Relaxed structures from a DFT study of interstitial H in amorphous Ga-Zn oxide (Ga:Zn = 1:2)

They can include metastable forms and reference structures, such as a clean host or a free molecule. Learned potentials proposed many of the starting structures, and made any amorphous part.

A periodic cell (Ga24HO84Zn48, charge -1), relaxed in HSE06:
157
Lattice="12.5613 0 0 0 12.5613 0 0 0 12.5613" pbc="T T T"
Zn 0.456 4.008 0.042
O 4.786 2.671 0.091
Ga 7.03 10.921 0.281
O 5.496 11.926 0.299
O 2.392 12.153 0.413
Zn 6.497 3.572 0.506
O 6.535 9.165 0.521
O 7.606 1.765 0.682
O 2.938 9.416 0.657
O 10.502 6.954 0.849
Ga 8.865 6.22 0.947
O 11.691 11.605 0.878
O 0.621 7.727 0.957
H 9.976 9.687 1.059
Zn 4.711 8.966 1.231
O 9.075 4.377 1.279
O 8.354 11.621 1.314
Zn 3.368 2.689 1.4
Zn 4.032 11.94 1.544
Zn 0.863 11.798 1.645
Zn 10.832 3.705 1.673
O 12.424 4.925 1.738
Ga 10.137 11.274 1.804
Ga 11.978 6.736 1.915
O 4.617 7.254 2.018
Zn 1.75 8.877 2.097
Ga 8.025 0.803 2.244
O 6.41 4.497 2.16
Zn 6.209 6.413 2.201
O 8.052 6.85 2.447
O 9.921 0.588 2.507
O 0.507 0.945 2.595
O 3.683 0.985 2.707
O 4.479 10.392 2.68
Ga 8.074 4.159 2.849
O 2.3 3.185 2.998
O 6.572 12.559 3.116
O 1.363 10.695 3.187
Ga 11.4 1.188 3.387
O 7.891 2.41 3.408
Zn 0.511 4.101 3.368
Ga 2.032 1.38 3.493
O 11.373 3.04 3.501
O 10.491 10.489 3.462
Zn 3.863 7.247 3.744
O 11.97 7.216 3.657
Ga 5.901 10.96 3.712
O 2.085 7.946 3.766
Zn 5.095 0.892 4.086
O 9.096 4.874 4.2
O 7.082 9.696 4.214
Zn 3.049 10.519 4.229
Zn 12.237 11.035 4.232
Zn 8.692 6.768 4.29
Zn 3.08 4.228 4.421
O 4.431 5.512 4.469
Zn 8.949 10.278 4.594
O 1.321 5.069 4.77
Ga 0.956 6.871 4.82
O 4.639 11.638 4.945
O 11.529 0.279 4.99
Zn 10.313 3.658 5.081
O 6.879 6.782 5.124
Zn 11.297 8.463 5.063
O 1.847 1.022 5.237
Ga 7.546 2.533 5.227
O 4.587 8.522 5.175
O 9.366 8.382 5.339
Ga 6.385 8.508 5.406
O 6.02 1.621 5.548
Ga 5.731 5.489 5.707
O 12.314 9.941 5.799
O 9.192 2.255 5.913
O 8.478 11.576 5.922
Zn 9.768 0.375 6.071
O 6.84 4.088 6.13
O 3.441 3.47 6.248
O 12.11 7.019 6.214
O 2.716 10.245 6.295
O 2.195 7.146 6.373
Zn 12.55 0.685 6.647
Ga 3.4 8.507 6.569
Ga 2.574 1.889 6.657
O 11.237 4.128 6.753
Zn 4.262 11.612 6.84
Zn 5.188 2.607 6.913
Zn 2.907 5.348 6.916
Ga 10.962 5.898 7.133
O 9.153 6.292 7.129
Ga 8.8 8.122 7.107
O 7.031 8.694 7.148
Ga 0.993 10.313 7.069
O 4.84 5.776 7.374
Zn 7.334 11.342 7.394
O 3.885 0.889 7.45
Zn 7.951 4.852 7.603
O 10.831 0.946 7.663
O 1.1 2.066 7.706
O 0.817 11.933 7.849
Zn 0.737 7.137 7.915
Zn 10.191 2.764 8.03
Zn 0.324 3.794 8.041
O 4.125 8.446 8.21
O 1.562 5.255 8.292
O 5.624 11.451 8.26
O 1.036 9.036 8.423
Zn 5.887 7.703 8.523
O 9.566 8.808 8.592
O 5.473 3.094 8.713
O 8.558 3.452 8.688
O 11.611 6.402 8.777
O 8.64 11.567 8.829
Ga 5.147 4.862 8.991
Zn 10.443 12.431 9.125
Zn 1.455 0.668 9.165
O 6.793 5.767 9.233
Zn 4.697 0.719 9.255
O 11.596 3.344 9.425
Zn 2.873 8.935 9.595
Zn 7.156 2.662 9.658
Zn 12.405 9.611 9.845
Zn 10.244 7.45 9.855
Ga 9.059 10.089 9.926
Zn 5.604 10.392 9.966
Zn 2.166 5.645 10.12
O 3.068 1.301 10.23
O 6.2 8.541 10.197
O 10.829 10.848 10.185
O 6.312 1.046 10.336
O 3.873 4.783 10.285
Zn 11.399 5.037 10.289
Zn 7.996 0.104 10.371
O 3.715 10.489 10.44
O 9.659 5.772 10.632
O 2.104 7.516 10.625
O 9.585 1.173 10.698
Ga 7.927 5.349 10.691
O 0.259 0.707 10.768
Zn 11.422 2.015 10.803
O 11.713 8.196 11.047
O 7.459 10.904 11.025
Zn 3.597 3.046 11.065
O 8.976 8.691 11.189
O 0.938 10.446 11.187
O 0.493 5.484 11.335
O 7.511 3.702 11.369
Ga 7.222 8.242 11.647
Zn 12.016 11.651 11.588
Ga 0.665 7.361 11.723
Zn 1.855 1.075 11.846
Ga 2.595 10.583 11.879
Zn 9.091 2.534 12.127
O 7.509 6.467 12.199
Zn 5.923 1.103 12.264
O 11.128 3.039 12.441
O 2.036 2.913 12.485
Zn 10.501 8.708 12.494
